Relaxed structures from a DFT study of these cases:
- tetrakis(dimethylamido)hafnium adsorbed on a full inhibitor layer of HCOOH (bound by HCOOH + NH2* → CHO2* + NH3; 4.3 per nm²) on amorphous Si3N4 with 4.3 NH2 and 4.3 NH per nm²
- the reaction N-H* + Hf(NMe2)4 → N-Hf(NMe2)3* + HNMe2 (Hf(NMe2)4 = tetrakis(dimethylamido)hafnium) at a full inhibitor layer of HCOOH (bound by HCOOH + NH2* → CHO2* + NH3; 4.3 per nm²) on amorphous Si3N4 with 4.3 NH2 and 4.3 NH per nm²
- the reaction [CHO2]* + Hf(NMe2)4 → NMe2* + [CHO2]Hf(NMe2)3 (Hf(NMe2)4 = tetrakis(dimethylamido)hafnium) at a full inhibitor layer of HCOOH (bound by HCOOH + NH2* → CHO2* + NH3; 4.3 per nm²) on amorphous Si3N4 with 4.3 NH2 and 4.3 NH per nm²
- tetrakis(dimethylamido)hafnium adsorbed on a full inhibitor layer of HCOOH (bound by HCOOH + NH2* → CHO2* + NH3; 4.3 per nm²), less one molecule per cell, on amorphous Si3N4 with 4.3 NH2 and 4.3 NH per nm²
- the reaction N-H* + Hf(NMe2)4 → N-Hf(NMe2)3* + HNMe2 (Hf(NMe2)4 = tetrakis(dimethylamido)hafnium) at a full inhibitor layer of HCOOH (bound by HCOOH + NH2* → CHO2* + NH3; 4.3 per nm²), less one molecule per cell, on amorphous Si3N4 with 4.3 NH2 and 4.3 NH per nm²
- the reaction [CHO2]* + Hf(NMe2)4 → NMe2* + [CHO2]Hf(NMe2)3 (Hf(NMe2)4 = tetrakis(dimethylamido)hafnium) at a full inhibitor layer of HCOOH (bound by HCOOH + NH2* → CHO2* + NH3; 4.3 per nm²), less one molecule per cell, on amorphous Si3N4 with 4.3 NH2 and 4.3 NH per nm²

They can include metastable forms and reference structures, such as a clean host or a free molecule. Learned potentials proposed many of the starting structures, and made any amorphous part.

A slab (C4H24N42O8Si31), relaxed in r2SCAN+rVV10 with the first 39 atoms held:
109
Lattice="10.7284 0 0 0.5929 10.8538 0 0 0 25" pbc="T T F"
H 2.188 4.547 6
H 5.754 2.33 6.18
H 10.494 4.261 6.169
H 3.997 7.335 6.398
H 6.981 8.052 6.418
H 3.483 2.948 6.589
H 6.258 10.457 6.727
H 5.228 4.859 6.786
Si 1.007 4.577 6.898
H 1.956 8.568 7.009
H 10.335 1.802 7.179
N 3.734 6.919 7.282
Si 5.192 1.868 7.478
N 3.711 2.662 7.536
N 8.811 6.255 7.483
H 2.967 10.382 7.474
N 5.474 0.144 7.553
H 8.732 0.884 7.606
H 11.187 8.916 7.608
N 0.959 6.191 7.706
Si 7.428 7.49 7.714
N 8.138 0.096 7.828
Si 4.791 5.75 7.882
Si 2.231 7.385 7.867
N 10.335 8.554 8.019
N 1.193 3.546 8.275
Si 10.277 6.88 8.401
N 3.258 10.443 8.433
Si 10.619 2.415 8.501
N 6.178 6.616 8.522
Si 6.697 0.455 8.707
N 6.376 2.136 8.839
Si 2.889 3.427 8.774
Si 9.291 9.658 8.783
Si 8.696 4.95 8.914
N 7.897 8.588 8.904
N 9.094 3.269 8.985
N 3.942 4.813 9.137
N 2.371 7.853 9.543
Si 2.263 0.797 9.616
N 0.539 1.143 9.573
Si 3.482 9.262 9.634
Si 7.497 3.03 9.839
N 9.8 5.956 9.789
N 7.271 4.739 9.886
N 3.086 2.26 9.991
N 4.977 8.636 10.026
Si 6.637 8.913 10.035
Si 6.417 6.194 10.212
N 7.097 10.527 10.339
N 9.642 10.524 10.319
Si 3.924 5.097 10.826
N 3.424 10.564 10.807
Si 10.527 0.257 10.905
Si 1.953 7.079 11.108
N 7.056 7.575 11.071
N 5.007 6.293 11.243
N 2.294 5.347 11.275
N 7.807 2.472 11.461
Si 10.027 5.751 11.455
Si 8.413 10.339 11.508
Si 3.678 2.451 11.609
N 4.657 3.795 11.591
Si 4.682 7.943 11.634
N 0.962 9.672 11.609
N 11.095 7.062 11.742
N 10.512 4.109 11.831
N 4.747 1.268 12.236
N 3.022 7.997 12.154
N 10.496 1.352 12.294
Si 9.438 2.748 12.255
Si 1.445 4.234 12.323
Si 4.38 10.711 12.256
Si 10.623 8.574 12.435
N 8.937 8.861 12.374
N 2.223 2.704 12.547
H 5.014 4.06 12.505
N 8.72 6.016 12.526
Si 7.927 7.494 12.502
Si 6.459 1.792 12.579
N 5.273 9.276 12.6
N 7.389 0.393 12.888
Si 2.124 9.368 12.863
Si 1.309 1.393 13.215
H 8.622 5.41 13.334
N 2.943 10.835 13.311
H 5.568 9.14 13.557
H 7.888 10.695 13.729
O 9.036 3.129 13.83
N 6.207 2.824 13.891
O 1.349 4.938 13.867
O 6.995 7.593 13.912
N 0.835 8.824 13.869
H 6.832 3.535 14.233
O 3.565 5.072 14.274
H 5.314 2.851 14.358
C 2.413 5.205 14.613
H 9.05 1.281 14.714
H 0.88 8.276 14.713
O 0.924 1.907 14.751
O 7.113 5.533 14.847
C 6.661 6.642 14.801
C 8.989 2.355 14.939
H 5.908 7.022 15.504
H 2.112 5.568 15.606
C 0.919 1.276 15.949
O 8.888 2.819 16.033
O 1.02 0.098 16.117
H 0.788 2.016 16.749

A slab (C12H48HfN46O8Si31), relaxed in r2SCAN+rVV10 with the first 39 atoms held:
146
Lattice="10.7284 0 0 0.5929 10.8538 0 0 0 27.5" pbc="T T F"
H 2.188 4.547 6
H 5.754 2.33 6.18
H 10.494 4.261 6.169
H 3.997 7.335 6.398
H 6.981 8.052 6.417
H 3.483 2.948 6.589
H 6.258 10.457 6.727
H 5.228 4.859 6.786
Si 1.007 4.577 6.898
H 1.956 8.568 7.009
H 10.335 1.802 7.178
N 3.734 6.919 7.282
Si 5.192 1.868 7.478
N 3.711 2.662 7.536
N 8.811 6.255 7.483
H 2.967 10.382 7.474
N 5.474 0.144 7.553
H 8.732 0.884 7.605
H 11.187 8.916 7.608
N 0.959 6.191 7.706
Si 7.428 7.49 7.714
N 8.138 0.096 7.828
Si 4.791 5.75 7.882
Si 2.231 7.385 7.867
N 10.335 8.554 8.019
N 1.193 3.546 8.275
Si 10.277 6.88 8.401
N 3.258 10.443 8.433
Si 10.619 2.415 8.501
N 6.178 6.616 8.522
Si 6.697 0.455 8.707
N 6.376 2.136 8.839
Si 2.889 3.427 8.774
Si 9.291 9.658 8.783
Si 8.696 4.95 8.914
N 7.897 8.588 8.904
N 9.094 3.269 8.985
N 3.942 4.813 9.137
N 2.371 7.853 9.543
N 0.545 1.134 9.546
Si 2.268 0.799 9.613
Si 3.482 9.263 9.634
Si 7.49 3.035 9.841
N 9.798 5.96 9.795
N 7.268 4.749 9.883
N 3.081 2.272 10.008
N 4.98 8.637 9.985
Si 6.632 8.94 10.013
Si 6.404 6.202 10.21
N 7.091 10.538 10.328
N 9.629 10.527 10.316
Si 3.924 5.089 10.817
N 3.416 10.567 10.809
Si 10.527 0.235 10.867
Si 1.985 7.085 11.108
N 6.967 7.618 11.123
N 4.986 6.294 11.209
N 2.307 5.343 11.293
N 7.814 2.514 11.47
Si 10.04 5.758 11.458
Si 3.686 2.453 11.628
N 4.663 3.803 11.618
Si 4.755 7.958 11.62
N 0.971 9.667 11.599
Si 8.403 10.364 11.557
N 0.403 7.045 11.759
N 10.506 4.114 11.866
N 3.066 8.016 12.137
N 10.528 1.358 12.222
Si 9.448 2.729 12.181
N 4.73 1.262 12.26
N 8.978 8.822 12.303
Si 4.36 10.706 12.269
Si 1.443 4.253 12.352
Si 10.645 8.565 12.426
H 5.105 4.119 12.473
N 8.709 6.009 12.508
Si 7.947 7.506 12.496
Si 6.486 1.682 12.603
N 2.235 2.731 12.581
N 5.219 9.275 12.677
Si 2.135 9.357 12.847
N 7.318 0.294 12.938
H 6.161 9.503 12.981
Si 1.306 1.399 13.176
H 8.656 5.417 13.326
N 2.92 10.841 13.312
O 9.025 2.884 13.822
O 1.338 5.006 13.857
N 0.856 8.813 13.876
N 6.24 2.703 14.023
H 3.324 5.53 13.982
O 5.974 5.706 14.035
O 7.115 7.65 13.96
H 6.73 3.591 14.06
H 9.364 0.901 14.229
H 5.256 2.898 14.175
C 2.33 5.693 14.434
C 6.223 6.804 14.472
C 9.003 1.845 14.627
H 0.97 8.123 14.609
O 0.835 1.812 14.721
H 6.771 0.245 14.901
H 4.46 0.346 15.401
O 2.153 6.427 15.367
H 5.725 7.231 15.351
H 5.64 9.525 15.361
H 3.241 3.081 15.463
H 4.576 4.26 15.59
H 1.644 0.235 15.752
O 8.578 1.944 15.767
H 8.487 5.832 15.835
H 8.076 9.116 15.763
N 6.5 0.141 15.891
C 1.043 1.147 15.885
H 9.27 4.238 15.889
C 5.712 10.48 15.889
C 3.917 3.603 16.167
C 8.64 4.925 16.448
C 8.03 9.983 16.425
H 9.023 10.421 16.519
Hf 6.696 2.371 16.782
H 3.28 4.255 16.78
N 7.381 4.323 16.832
O 0.601 1.538 16.922
H 5.366 10.344 16.916
N 4.687 2.695 16.989
H 6.496 6.229 17.132
H 9.214 5.255 17.329
H 7.7 9.66 17.411
H 3.105 1.394 17.574
C 6.64 5.267 17.651
H 5.659 4.876 17.923
C 3.851 2.076 18.001
N 7.3 1.728 18.604
H 3.292 2.834 18.568
H 7.183 5.5 18.581
H 4.453 1.513 18.713
H 8.803 3.195 18.731
H 5.991 0.09 18.847
C 8.418 2.349 19.299
C 6.799 0.607 19.369
H 9.242 1.635 19.434
H 8.184 10.723 19.566
H 6.406 0.93 20.344
H 8.118 2.706 20.294

A slab (C10H41HfN45O8Si31), relaxed in r2SCAN+rVV10 with the first 39 atoms held:
136
Lattice="10.7284 0 0 0.5929 10.8538 0 0 0 27.5" pbc="T T F"
H 2.188 4.547 6
H 5.754 2.33 6.18
H 10.494 4.261 6.169
H 3.997 7.335 6.398
H 6.981 8.052 6.417
H 3.483 2.948 6.589
H 6.258 10.457 6.727
H 5.228 4.859 6.786
Si 1.007 4.577 6.898
H 1.956 8.568 7.009
H 10.335 1.802 7.178
N 3.734 6.919 7.282
Si 5.192 1.868 7.478
N 3.711 2.662 7.536
N 8.811 6.255 7.483
H 2.967 10.382 7.474
N 5.474 0.144 7.553
H 8.732 0.884 7.605
H 11.187 8.916 7.608
N 0.959 6.191 7.706
Si 7.428 7.49 7.714
N 8.138 0.096 7.828
Si 4.791 5.75 7.882
Si 2.231 7.385 7.867
N 10.335 8.554 8.019
N 1.193 3.546 8.275
Si 10.277 6.88 8.401
N 3.258 10.443 8.433
Si 10.619 2.415 8.501
N 6.178 6.616 8.522
Si 6.697 0.455 8.707
N 6.376 2.136 8.839
Si 2.889 3.427 8.774
Si 9.291 9.658 8.783
Si 8.696 4.95 8.914
N 7.897 8.588 8.904
N 9.094 3.269 8.985
N 3.942 4.813 9.137
N 2.371 7.853 9.543
Si 2.269 0.801 9.617
N 0.547 1.148 9.567
Si 3.48 9.265 9.638
Si 7.504 3.025 9.835
N 9.793 5.957 9.791
N 7.268 4.735 9.886
N 3.092 2.269 10.003
N 4.981 8.652 10.021
Si 6.638 8.909 10.041
Si 6.41 6.188 10.209
N 9.648 10.539 10.31
N 7.101 10.526 10.363
Si 3.907 5.103 10.809
N 3.431 10.573 10.812
Si 10.529 0.28 10.906
Si 1.957 7.076 11.103
N 7.036 7.571 11.088
N 4.978 6.306 11.19
N 2.289 5.344 11.269
N 7.782 2.443 11.442
Si 10.028 5.744 11.46
Si 8.428 10.324 11.493
Si 3.664 2.461 11.63
N 4.635 3.82 11.63
Si 4.685 7.946 11.626
N 0.964 9.692 11.613
N 11.096 7.064 11.719
N 10.513 4.116 11.856
N 3.026 8.005 12.143
N 4.755 1.279 12.246
N 10.484 1.359 12.284
Si 1.434 4.249 12.349
N 8.956 8.853 12.324
Si 4.373 10.715 12.271
Si 9.42 2.774 12.381
Si 10.645 8.566 12.417
Si 6.46 1.837 12.521
H 4.946 4.163 12.531
N 8.71 6.009 12.53
Si 7.933 7.495 12.506
N 2.228 2.717 12.581
N 5.273 9.28 12.607
N 7.346 0.367 12.93
Si 2.122 9.366 12.867
Si 1.269 1.403 13.218
N 2.934 10.844 13.323
H 8.707 5.431 13.367
H 5.616 9.179 13.552
H 6.541 3.897 13.651
O 1.392 5.059 13.812
N 6.308 2.93 13.86
O 8.95 3.022 13.865
O 5.846 5.81 13.93
N 0.844 8.78 13.873
O 7.131 7.659 13.993
C 7.771 0.062 14.18
H 5.404 2.901 14.321
H 8.974 10.014 14.27
C 6.254 6.789 14.505
H 3.264 4.713 14.582
C 2.406 5.405 14.614
H 0.985 8.056 14.571
O 0.791 1.865 14.716
H 10.161 4.833 15.08
O 7.516 0.728 15.183
O 2.375 6.38 15.311
H 9.59 6.49 15.385
H 5.914 7.098 15.499
Hf 7.967 2.918 15.74
C 1.543 2.076 15.821
C 9.642 5.465 15.797
H 5.152 4.404 15.912
H 4.246 2.873 16.05
H 2.099 1.179 16.135
N 8.322 4.936 16.105
H 9.706 0.192 16.192
O 1.566 3.123 16.393
C 4.987 3.532 16.553
H 10.277 5.522 16.694
H 7.684 6.817 16.84
N 6.22 2.855 16.851
N 9.241 2.048 17.081
C 7.713 5.754 17.135
C 9.753 0.7 17.155
H 6.702 5.418 17.363
H 0.077 0.694 17.483
H 5.274 1.062 17.479
H 4.474 3.892 17.457
C 5.993 1.819 17.84
H 9.203 0.088 17.89
H 6.923 1.302 18.078
H 8.291 5.73 18.073
C 9.533 2.751 18.321
H 9.122 3.761 18.306
H 10.615 2.83 18.493
H 5.579 2.233 18.771
H 9.096 2.229 19.187

A slab (C4H24N42O8Si31), relaxed in r2SCAN+rVV10 with the first 39 atoms held:
109
Lattice="10.7284 0 0 0.5929 10.8538 0 0 0 25" pbc="T T F"
H 2.188 4.547 6
H 5.754 2.33 6.18
H 10.494 4.261 6.169
H 3.997 7.335 6.398
H 6.981 8.052 6.418
H 3.483 2.948 6.589
H 6.258 10.457 6.727
H 5.228 4.859 6.786
Si 1.007 4.577 6.898
H 1.956 8.568 7.009
H 10.335 1.802 7.179
N 3.734 6.919 7.282
Si 5.192 1.868 7.478
N 3.711 2.662 7.536
N 8.811 6.255 7.483
H 2.967 10.382 7.474
N 5.474 0.144 7.553
H 8.732 0.884 7.606
H 11.187 8.916 7.608
N 0.959 6.191 7.706
Si 7.428 7.49 7.714
N 8.138 0.096 7.828
Si 4.791 5.75 7.882
Si 2.231 7.385 7.867
N 10.335 8.554 8.019
N 1.193 3.546 8.275
Si 10.277 6.88 8.401
N 3.258 10.443 8.433
Si 10.619 2.415 8.501
N 6.178 6.616 8.522
Si 6.697 0.455 8.707
N 6.376 2.136 8.839
Si 2.889 3.427 8.774
Si 9.291 9.658 8.783
Si 8.696 4.95 8.914
N 7.897 8.588 8.904
N 9.094 3.269 8.985
N 3.942 4.813 9.137
N 2.371 7.853 9.543
Si 2.263 0.795 9.613
N 0.54 1.144 9.571
Si 3.483 9.263 9.635
Si 7.494 3.031 9.841
N 9.799 5.956 9.793
N 7.271 4.739 9.886
N 3.093 2.252 9.979
N 4.98 8.641 10.037
Si 6.643 8.909 10.042
Si 6.418 6.195 10.215
N 7.099 10.525 10.342
N 9.641 10.531 10.316
Si 3.929 5.096 10.828
N 3.417 10.563 10.809
Si 10.525 0.261 10.901
Si 1.949 7.073 11.104
N 7.07 7.568 11.07
N 5.008 6.297 11.247
N 2.29 5.344 11.261
N 7.803 2.474 11.466
Si 10.02 5.754 11.46
Si 8.416 10.345 11.511
Si 3.687 2.448 11.592
N 4.673 3.787 11.568
Si 4.67 7.947 11.638
N 0.957 9.679 11.613
N 11.094 7.059 11.753
N 10.508 4.119 11.861
N 3.012 7.992 12.15
N 4.75 1.262 12.219
N 10.496 1.355 12.289
Si 9.434 2.746 12.26
Si 1.453 4.237 12.322
Si 4.382 10.706 12.258
Si 10.626 8.578 12.435
N 8.947 8.866 12.367
N 2.224 2.703 12.513
H 5.017 4.036 12.494
N 8.7 6.01 12.534
Si 7.925 7.509 12.514
Si 6.451 1.786 12.581
N 5.263 9.266 12.625
N 7.396 0.398 12.898
Si 2.126 9.364 12.856
Si 1.319 1.399 13.185
N 2.938 10.832 13.31
H 8.742 5.451 13.377
H 5.392 9.113 13.622
H 7.853 10.676 13.719
O 9.013 3.107 13.839
N 6.151 2.843 13.876
O 1.416 4.925 13.881
O 7.081 7.649 13.941
N 0.846 8.813 13.878
O 3.658 5.082 14.046
H 6.209 5.815 14.34
H 5.298 2.73 14.408
H 6.862 3.329 14.394
C 2.557 5.231 14.509
C 6.14 6.895 14.547
H 0.932 8.16 14.642
O 0.838 1.815 14.735
H 9.141 1.27 14.754
C 8.943 2.33 14.948
O 5.306 7.392 15.245
H 2.367 5.64 15.511
O 2.882 2.309 15.564
C 1.697 2.189 15.702
O 8.659 2.799 16.01
H 1.152 2.379 16.637

A slab (C12H48HfN46O8Si31), relaxed in r2SCAN+rVV10 with the first 39 atoms held:
146
Lattice="10.7284 0 0 0.5929 10.8538 0 0 0 27.5" pbc="T T F"
H 2.188 4.547 6
H 5.754 2.33 6.18
H 10.494 4.261 6.169
H 3.997 7.335 6.398
H 6.981 8.052 6.417
H 3.483 2.948 6.589
H 6.258 10.457 6.727
H 5.228 4.859 6.786
Si 1.007 4.577 6.898
H 1.956 8.568 7.009
H 10.335 1.802 7.178
N 3.734 6.919 7.282
Si 5.192 1.868 7.478
N 3.711 2.662 7.536
N 8.811 6.255 7.483
H 2.967 10.382 7.474
N 5.474 0.144 7.553
H 8.732 0.884 7.605
H 11.187 8.916 7.608
N 0.959 6.191 7.706
Si 7.428 7.49 7.714
N 8.138 0.096 7.828
Si 4.791 5.75 7.882
Si 2.231 7.385 7.867
N 10.335 8.554 8.019
N 1.193 3.546 8.275
Si 10.277 6.88 8.401
N 3.258 10.443 8.433
Si 10.619 2.415 8.501
N 6.178 6.616 8.522
Si 6.697 0.455 8.707
N 6.376 2.136 8.839
Si 2.889 3.427 8.774
Si 9.291 9.658 8.783
Si 8.696 4.95 8.914
N 7.897 8.588 8.904
N 9.094 3.269 8.985
N 3.942 4.813 9.137
N 2.371 7.853 9.543
Si 2.272 0.794 9.617
N 0.549 1.149 9.573
Si 3.488 9.261 9.635
Si 7.492 3.035 9.838
N 9.801 5.956 9.784
N 7.271 4.743 9.886
N 3.096 2.256 9.986
N 4.98 8.626 10.013
Si 6.638 8.913 10.044
Si 6.418 6.201 10.221
N 7.099 10.53 10.338
N 9.643 10.544 10.308
Si 3.923 5.093 10.824
N 3.439 10.563 10.81
Si 10.529 0.264 10.894
Si 1.961 7.082 11.103
N 7.03 7.587 11.113
N 5 6.288 11.238
N 2.291 5.348 11.267
Si 10.027 5.759 11.445
N 7.797 2.484 11.468
Si 8.419 10.349 11.497
Si 3.682 2.448 11.602
N 4.663 3.791 11.587
Si 4.697 7.941 11.633
N 0.97 9.683 11.597
N 11.101 7.064 11.734
N 10.508 4.116 11.837
N 3.026 8.002 12.15
N 4.745 1.267 12.242
Si 9.431 2.755 12.248
N 10.486 1.36 12.285
Si 1.445 4.24 12.314
N 8.949 8.875 12.335
Si 4.378 10.707 12.276
Si 10.624 8.584 12.401
N 2.221 2.712 12.524
H 5 4.052 12.511
N 8.707 6.013 12.497
Si 6.448 1.793 12.578
Si 7.925 7.518 12.557
N 5.252 9.272 12.616
N 7.39 0.401 12.884
Si 2.121 9.363 12.867
Si 1.308 1.404 13.175
H 8.728 5.433 13.327
N 2.922 10.845 13.308
H 5.822 9.123 13.441
H 7.872 10.702 13.722
O 9.024 3.138 13.834
H 5.998 5.851 13.78
N 6.171 2.824 13.895
O 1.359 4.929 13.869
N 0.808 8.825 13.854
O 3.578 5.241 14.14
N 7.155 7.59 14.118
H 6.848 3.431 14.323
H 5.307 2.761 14.414
C 2.443 5.321 14.541
C 6.576 6.323 14.574
O 0.807 1.83 14.721
H 0.888 8.216 14.653
H 9.069 1.303 14.75
C 8.976 2.378 14.949
H 7.357 5.622 14.914
H 8.408 9.12 14.871
C 7.9 8.217 15.209
H 4.759 8.262 15.186
H 5.909 6.479 15.423
H 2.172 5.737 15.525
O 2.825 2.288 15.631
H 8.674 7.546 15.619
C 1.631 2.194 15.713
O 2.888 8.744 15.851
O 8.819 2.866 16.032
C 4.012 8.182 15.987
H 7.224 8.473 16.032
H 0.998 10.457 16.071
H 10.014 10.116 16.313
H 1.051 2.407 16.623
H 0.27 4.856 16.553
C 10.971 10.275 16.832
O 4.266 7.527 17.037
H 10.329 6.399 17.091
H 2.577 4.211 17.385
C 10.963 5.563 17.394
H 10.26 0.323 17.451
N 0.606 9.128 17.629
N 1.558 6.031 17.765
Hf 2.221 7.947 17.861
C 2.41 4.935 18.194
H 10.467 5.043 18.226
H 9.376 8.506 18.168
H 3.396 5.299 18.495
C 10.331 8.799 18.629
H 1.974 4.394 19.045
H 10.659 7.956 19.255
H 10.135 9.643 19.304
H 4.406 6.951 19.656
N 2.951 8.476 19.681
H 1.71 10.134 20.034
C 4.029 7.737 20.313
H 4.877 8.395 20.548
C 2.494 9.559 20.529
H 3.316 10.248 20.771
H 3.705 7.267 21.253
H 2.093 9.186 21.484

A slab (C5H29N43O6Si31), relaxed in r2SCAN+rVV10 with the first 39 atoms held:
114
Lattice="10.7284 0 0 0.5929 10.8538 0 0 0 27.5" pbc="T T F"
H 2.188 4.547 6
H 5.754 2.33 6.18
H 10.494 4.261 6.169
H 3.997 7.335 6.398
H 6.981 8.052 6.417
H 3.483 2.948 6.589
H 6.258 10.457 6.727
H 5.228 4.859 6.786
Si 1.007 4.577 6.898
H 1.956 8.568 7.009
H 10.335 1.802 7.178
N 3.734 6.919 7.282
Si 5.192 1.868 7.478
N 3.711 2.662 7.536
N 8.811 6.255 7.483
H 2.967 10.382 7.474
N 5.474 0.144 7.553
H 8.732 0.884 7.605
H 11.187 8.916 7.608
N 0.959 6.191 7.706
Si 7.428 7.49 7.714
N 8.138 0.096 7.828
Si 4.791 5.75 7.882
Si 2.231 7.385 7.867
N 10.335 8.554 8.019
N 1.193 3.546 8.275
Si 10.277 6.88 8.401
N 3.258 10.443 8.433
Si 10.619 2.415 8.501
N 6.178 6.616 8.522
Si 6.697 0.455 8.707
N 6.376 2.136 8.839
Si 2.889 3.427 8.774
Si 9.291 9.658 8.783
Si 8.696 4.95 8.914
N 7.897 8.588 8.904
N 9.094 3.269 8.985
N 3.942 4.813 9.137
N 2.371 7.853 9.543
Si 2.273 0.794 9.617
N 0.55 1.15 9.571
Si 3.488 9.261 9.633
Si 7.492 3.034 9.839
N 9.795 5.962 9.789
N 7.273 4.744 9.889
N 3.095 2.257 9.986
N 4.983 8.629 10.002
Si 6.64 8.917 10.045
Si 6.421 6.203 10.221
N 7.103 10.532 10.338
N 9.647 10.548 10.305
Si 3.926 5.088 10.823
N 3.435 10.562 10.812
Si 10.53 0.269 10.892
Si 1.964 7.072 11.101
N 7.023 7.594 11.123
N 4.999 6.288 11.229
N 2.293 5.34 11.27
N 7.797 2.479 11.466
Si 10.016 5.762 11.453
Si 8.426 10.353 11.498
Si 3.681 2.448 11.605
N 4.664 3.788 11.586
Si 4.707 7.943 11.622
N 0.973 9.688 11.597
N 11.106 7.057 11.743
N 10.501 4.118 11.839
N 3.033 7.996 12.137
N 4.747 1.268 12.242
N 10.486 1.359 12.285
Si 9.429 2.753 12.252
Si 1.44 4.234 12.313
N 8.973 8.879 12.327
Si 4.385 10.707 12.275
Si 10.642 8.581 12.404
N 2.216 2.705 12.526
H 5.013 4.043 12.508
N 8.698 6.023 12.513
Si 6.45 1.793 12.579
Si 7.929 7.54 12.567
N 5.245 9.271 12.612
Si 2.139 9.362 12.839
N 7.387 0.397 12.887
Si 1.306 1.397 13.185
N 2.929 10.838 13.312
H 8.722 5.455 13.351
H 5.849 9.132 13.417
H 5.761 6.18 13.688
H 7.87 10.693 13.722
O 9.022 3.133 13.834
N 6.173 2.843 13.882
O 1.352 4.912 13.877
N 0.852 8.806 13.861
N 7.154 7.715 14.095
O 3.578 5.107 14.184
H 6.856 3.441 14.31
H 5.316 2.776 14.412
C 6.227 6.68 14.537
C 2.445 5.215 14.574
H 0.946 8.111 14.587
O 0.798 1.796 14.733
H 9.063 1.298 14.753
C 8.954 2.37 14.949
H 8.621 9.019 14.871
H 6.731 5.914 15.145
H 5.423 7.107 15.146
C 7.859 8.321 15.219
O 2.799 2.312 15.646
H 2.18 5.587 15.576
C 1.612 2.166 15.734
H 8.362 7.562 15.836
H 7.158 8.858 15.869
O 8.768 2.859 16.025
H 1.028 2.333 16.65

A molecule (C7H19HfN3O2), relaxed in r2SCAN+rVV10:
32
C7H19HfN3O2
O 1.578 0.057 -2.359
C 2.287 1.04 -2.011
O 2.097 1.599 -0.893
H 3.074 1.414 -2.68
Hf 0.438 0.185 -0.409
C -0.616 -2.208 -2.303
N -0.604 -1.389 -1.116
C -1.608 -1.791 -0.148
H -1.588 -2.161 -2.813
H 0.153 -1.873 -2.997
H -0.429 -3.265 -2.062
H -1.574 -1.149 0.744
H -1.457 -2.825 0.194
H -2.626 -1.718 -0.558
C 1.304 -1.84 1.814
N 1.279 -0.48 1.317
C 1.88 0.437 2.266
H 0.873 -2.526 1.084
H 0.739 -1.94 2.754
H 2.332 -2.169 2.019
H 1.9 1.456 1.87
H 1.335 0.455 3.22
H 2.92 0.157 2.485
C -2.338 1.625 -0.517
N -0.945 1.643 -0.119
C -0.628 2.847 0.625
H -2.563 0.726 -1.093
H -3.011 1.653 0.353
H -2.583 2.495 -1.143
H 0.433 2.882 0.882
H -0.846 3.748 0.035
H -1.205 2.916 1.559
